Relaxed structures from a DFT study of Mo(NO) adsorbed on Mo(321)

They can include metastable forms and reference structures, such as a clean host or a free molecule. Learned potentials proposed many of the starting structures, and made any amorphous part.

A slab (Mo67NO), relaxed in rev-vdW-DF2 with the first 30 atoms held:
69
Lattice="9.9571 0 0 -1.9914 11.1768 0 0 0 25" pbc="T T F"
Mo 0 0 6
Mo 7.966 1.863 6
Mo 5.974 3.726 6
Mo 3.983 5.588 6
Mo 1.991 7.451 6
Mo 0 9.314 6
Mo 2.987 0.532 6.841
Mo 0.996 2.395 6.841
Mo 8.961 4.258 6.841
Mo 6.97 6.121 6.841
Mo 4.978 7.983 6.841
Mo 2.987 9.846 6.841
Mo 5.974 1.065 7.683
Mo 3.983 2.927 7.683
Mo 1.991 4.79 7.683
Mo 0 6.653 7.683
Mo 7.966 8.516 7.683
Mo 5.974 10.379 7.683
Mo 8.961 1.597 8.525
Mo 6.97 3.46 8.525
Mo 4.978 5.322 8.525
Mo 2.987 7.185 8.525
Mo 0.996 9.048 8.525
Mo -0.996 10.911 8.525
Mo 3.983 0.266 9.366
Mo 1.991 2.129 9.366
Mo 0 3.992 9.366
Mo 7.966 5.854 9.366
Mo 5.974 7.717 9.366
Mo 3.983 9.58 9.366
Mo 6.991 0.782 10.233
Mo 5.005 2.649 10.211
Mo 3.009 4.515 10.212
Mo 0.999 6.374 10.172
Mo -0.987 8.241 10.223
Mo 6.99 10.113 10.222
Mo 4.013 6.905 11.047
Mo 2.007 8.758 11.031
Mo 0.036 1.308 11.073
Mo 8.014 3.159 11.074
Mo 6.021 5.032 11.065
Mo 0.038 10.631 11.073
Mo 3.033 1.847 11.908
Mo 1.041 3.704 11.9
Mo -0.954 5.565 11.9
Mo 7.026 7.445 11.893
Mo 5.008 9.278 11.92
Mo 3.009 11.154 11.927
Mo 2.001 6.139 12.709
Mo 0.001 7.989 12.743
Mo 7.98 0.485 12.814
Mo 6.018 2.389 12.772
Mo 4.028 4.211 12.802
Mo 8.005 9.862 12.782
Mo 0.959 1.097 13.493
Mo 8.96 2.941 13.513
Mo 7.01 4.767 13.491
Mo 4.986 6.558 13.501
Mo 0.978 10.405 13.474
Mo 2.936 8.565 13.568
Mo 0.065 5.305 14.248
Mo 7.931 7.168 14.207
Mo 3.975 1.599 14.263
Mo 2.016 3.486 14.26
Mo 5.892 8.905 14.267
Mo 3.87 11.011 14.327
Mo 3.005 6.15 14.936
N 4.106 9.134 15.25
O 3.091 8.162 15.687

A slab (Mo67NO), relaxed in rev-vdW-DF2 with the first 30 atoms held:
69
Lattice="9.9571 0 0 -1.9914 11.1768 0 0 0 25" pbc="T T F"
Mo 0 0 6
Mo 7.966 1.863 6
Mo 5.974 3.726 6
Mo 3.983 5.588 6
Mo 1.991 7.451 6
Mo 0 9.314 6
Mo 2.987 0.532 6.841
Mo 0.996 2.395 6.841
Mo 8.961 4.258 6.841
Mo 6.97 6.121 6.841
Mo 4.978 7.983 6.841
Mo 2.987 9.846 6.841
Mo 5.974 1.065 7.683
Mo 3.983 2.927 7.683
Mo 1.991 4.79 7.683
Mo 0 6.653 7.683
Mo 7.966 8.516 7.683
Mo 5.974 10.379 7.683
Mo 8.961 1.597 8.525
Mo 6.97 3.46 8.525
Mo 4.978 5.322 8.525
Mo 2.987 7.185 8.525
Mo 0.996 9.048 8.525
Mo -0.996 10.911 8.525
Mo 3.983 0.266 9.366
Mo 1.991 2.129 9.366
Mo 0 3.992 9.366
Mo 7.966 5.854 9.366
Mo 5.974 7.717 9.366
Mo 3.983 9.58 9.366
Mo 6.976 0.798 10.229
Mo 4.99 2.655 10.226
Mo 3.002 4.512 10.226
Mo 1.018 6.387 10.209
Mo -0.976 8.244 10.21
Mo 6.976 10.115 10.178
Mo 0.02 1.32 11.046
Mo 2.039 8.75 11.045
Mo 7.987 3.174 11.072
Mo 6.01 5.034 11.065
Mo 4.028 6.889 11.07
Mo 0.037 10.639 11.054
Mo 5.031 0.005 11.904
Mo 0.99 3.729 11.875
Mo -0.967 5.57 11.9
Mo 7.004 7.439 11.899
Mo 5.013 9.306 11.895
Mo 2.996 1.855 11.96
Mo 7.974 9.864 12.705
Mo 7.965 0.548 12.76
Mo 5.973 2.417 12.808
Mo 3.99 4.235 12.751
Mo 2.008 6.091 12.773
Mo 0.034 7.94 12.798
Mo 8.953 2.971 13.486
Mo 6.929 4.839 13.484
Mo 4.965 6.666 13.499
Mo 3.028 8.499 13.483
Mo 1.072 10.268 13.465
Mo 0.973 1.136 13.567
Mo 3.956 10.893 14.216
Mo -0.031 5.319 14.257
Mo 7.957 7.231 14.286
Mo 6.034 9.029 14.264
Mo 3.781 1.476 14.43
Mo 1.943 3.572 14.368
Mo -1.052 9.721 14.929
N 2.146 0.203 14.955
O 3.061 2.824 15.689

A slab (Mo67NO), relaxed in rev-vdW-DF2 with the first 30 atoms held:
69
Lattice="9.9571 0 0 -1.9914 11.1768 0 0 0 25" pbc="T T F"
Mo 0 0 6
Mo 7.966 1.863 6
Mo 5.974 3.726 6
Mo 3.983 5.588 6
Mo 1.991 7.451 6
Mo 0 9.314 6
Mo 2.987 0.532 6.841
Mo 0.996 2.395 6.841
Mo 8.961 4.258 6.841
Mo 6.97 6.121 6.841
Mo 4.978 7.983 6.841
Mo 2.987 9.846 6.841
Mo 5.974 1.065 7.683
Mo 3.983 2.927 7.683
Mo 1.991 4.79 7.683
Mo 0 6.653 7.683
Mo 7.966 8.516 7.683
Mo 5.974 10.379 7.683
Mo 8.961 1.597 8.525
Mo 6.97 3.46 8.525
Mo 4.978 5.322 8.525
Mo 2.987 7.185 8.525
Mo 0.996 9.048 8.525
Mo -0.996 10.911 8.525
Mo 3.983 0.266 9.366
Mo 1.991 2.129 9.366
Mo 0 3.992 9.366
Mo 7.966 5.854 9.366
Mo 5.974 7.717 9.366
Mo 3.983 9.58 9.366
Mo 6.988 0.785 10.214
Mo 4.978 2.653 10.174
Mo 2.994 4.527 10.217
Mo 1.015 6.387 10.217
Mo -0.975 8.247 10.222
Mo 6.993 10.105 10.223
Mo 6.003 5.035 11.048
Mo 0.033 1.305 11.068
Mo 8.011 3.176 11.054
Mo 4.027 6.901 11.064
Mo 2.033 8.762 11.076
Mo 0.045 10.623 11.08
Mo 2.992 1.87 11.845
Mo 1.043 3.712 11.901
Mo -0.952 5.57 11.91
Mo 7.009 7.417 11.922
Mo 5.02 9.296 11.915
Mo 3.008 11.162 11.926
Mo 5.959 2.405 12.669
Mo 3.984 4.247 12.747
Mo 8.003 0.537 12.842
Mo 2.001 6.133 12.774
Mo 0.018 7.979 12.771
Mo 7.981 9.837 12.774
Mo 1.037 1.072 13.487
Mo 8.973 2.948 13.522
Mo 4.951 6.676 13.485
Mo 2.955 8.503 13.496
Mo 0.995 10.418 13.488
Mo 6.932 4.728 13.56
Mo 2.009 3.422 14.217
Mo -0.039 5.315 14.233
Mo 7.943 7.137 14.222
Mo 5.938 9.033 14.249
Mo 4.02 10.864 14.318
Mo 4.024 1.652 14.355
Mo 6.882 2.319 14.99
N 5.34 1.001 15.747
O 6.085 1.658 16.712

A slab (Mo67NO), relaxed in rev-vdW-DF2 with the first 30 atoms held:
69
Lattice="9.9571 0 0 -1.9914 11.1768 0 0 0 25" pbc="T T F"
Mo 0 0 6
Mo 7.966 1.863 6
Mo 5.974 3.726 6
Mo 3.983 5.588 6
Mo 1.991 7.451 6
Mo 0 9.314 6
Mo 2.987 0.532 6.841
Mo 0.996 2.395 6.841
Mo 8.961 4.258 6.841
Mo 6.97 6.121 6.841
Mo 4.978 7.983 6.841
Mo 2.987 9.846 6.841
Mo 5.974 1.065 7.683
Mo 3.983 2.927 7.683
Mo 1.991 4.79 7.683
Mo 0 6.653 7.683
Mo 7.966 8.516 7.683
Mo 5.974 10.379 7.683
Mo 8.961 1.597 8.525
Mo 6.97 3.46 8.525
Mo 4.978 5.322 8.525
Mo 2.987 7.185 8.525
Mo 0.996 9.048 8.525
Mo -0.996 10.911 8.525
Mo 3.983 0.266 9.366
Mo 1.991 2.129 9.366
Mo 0 3.992 9.366
Mo 7.966 5.854 9.366
Mo 5.974 7.717 9.366
Mo 3.983 9.58 9.366
Mo 6.99 0.801 10.217
Mo 5.001 2.66 10.218
Mo 3.011 4.516 10.215
Mo 1.006 6.379 10.215
Mo -0.995 8.244 10.175
Mo 6.98 10.116 10.223
Mo 2.031 8.753 11.05
Mo 0.043 1.31 11.06
Mo 8.011 3.174 11.071
Mo 6.02 5.033 11.079
Mo 4.019 6.892 11.067
Mo 0.03 10.619 11.062
Mo 6.975 7.46 11.841
Mo 3.024 1.836 11.905
Mo 1.034 3.705 11.912
Mo -0.973 5.584 11.926
Mo 5.01 9.302 11.902
Mo 3.026 11.156 11.91
Mo 0.006 7.986 12.718
Mo 7.961 9.835 12.746
Mo 7.973 0.543 12.778
Mo 6 2.384 12.767
Mo 4.014 4.235 12.77
Mo 2.036 6.073 12.832
Mo 0.973 1.076 13.485
Mo 8.937 2.944 13.493
Mo 6.987 4.82 13.495
Mo 5.008 6.664 13.484
Mo 2.969 8.524 13.521
Mo 0.966 10.377 13.537
Mo 3.962 1.55 14.23
Mo 1.984 3.399 14.247
Mo 5.939 9.024 14.215
Mo 3.945 10.896 14.236
Mo 0.112 5.24 14.35
Mo 7.96 7.226 14.342
Mo 0.942 7.734 14.955
N -0.923 6.976 15.891
O 0.125 6.165 16.275

A slab (Mo67NO), relaxed in rev-vdW-DF2 with the first 30 atoms held:
69
Lattice="9.9571 0 0 -1.9914 11.1768 0 0 0 25" pbc="T T F"
Mo 0 0 6
Mo 7.966 1.863 6
Mo 5.974 3.726 6
Mo 3.983 5.588 6
Mo 1.991 7.451 6
Mo 0 9.314 6
Mo 2.987 0.532 6.841
Mo 0.996 2.395 6.841
Mo 8.961 4.258 6.841
Mo 6.97 6.121 6.841
Mo 4.978 7.983 6.841
Mo 2.987 9.846 6.841
Mo 5.974 1.065 7.683
Mo 3.983 2.927 7.683
Mo 1.991 4.79 7.683
Mo 0 6.653 7.683
Mo 7.966 8.516 7.683
Mo 5.974 10.379 7.683
Mo 8.961 1.597 8.525
Mo 6.97 3.46 8.525
Mo 4.978 5.322 8.525
Mo 2.987 7.185 8.525
Mo 0.996 9.048 8.525
Mo -0.996 10.911 8.525
Mo 3.983 0.266 9.366
Mo 1.991 2.129 9.366
Mo 0 3.992 9.366
Mo 7.966 5.854 9.366
Mo 5.974 7.717 9.366
Mo 3.983 9.58 9.366
Mo 6.989 0.791 10.219
Mo 5.001 2.651 10.207
Mo 2.991 4.519 10.172
Mo 1.005 6.381 10.223
Mo -0.971 8.245 10.221
Mo 6.984 10.104 10.214
Mo 4.013 6.893 11.044
Mo 0.036 1.314 11.065
Mo 7.993 3.186 11.08
Mo 6.013 5.038 11.078
Mo 2.043 8.757 11.066
Mo 0.037 10.62 11.062
Mo 3.018 1.832 11.895
Mo 1.021 3.714 11.871
Mo -0.945 5.585 11.919
Mo 7.011 7.416 11.916
Mo 5.019 9.277 11.921
Mo 3.031 11.145 11.906
Mo 3.98 4.244 12.677
Mo 7.981 0.535 12.764
Mo 6.007 2.379 12.834
Mo 2.008 6.129 12.759
Mo 0.018 8.02 12.793
Mo 7.997 9.857 12.752
Mo 0.968 1.083 13.5
Mo 8.995 2.921 13.49
Mo 2.969 8.537 13.506
Mo 0.955 10.387 13.488
Mo 7.016 4.732 13.607
Mo 4.977 6.685 13.632
Mo 0.072 5.299 14.21
Mo 7.903 7.242 14.238
Mo 5.966 9.09 14.23
Mo 3.952 10.894 14.239
Mo 3.95 1.545 14.273
Mo 2.024 3.468 14.252
Mo 4.701 3.967 14.972
N 5.813 5.617 15.217
O 7.246 5.671 15.538
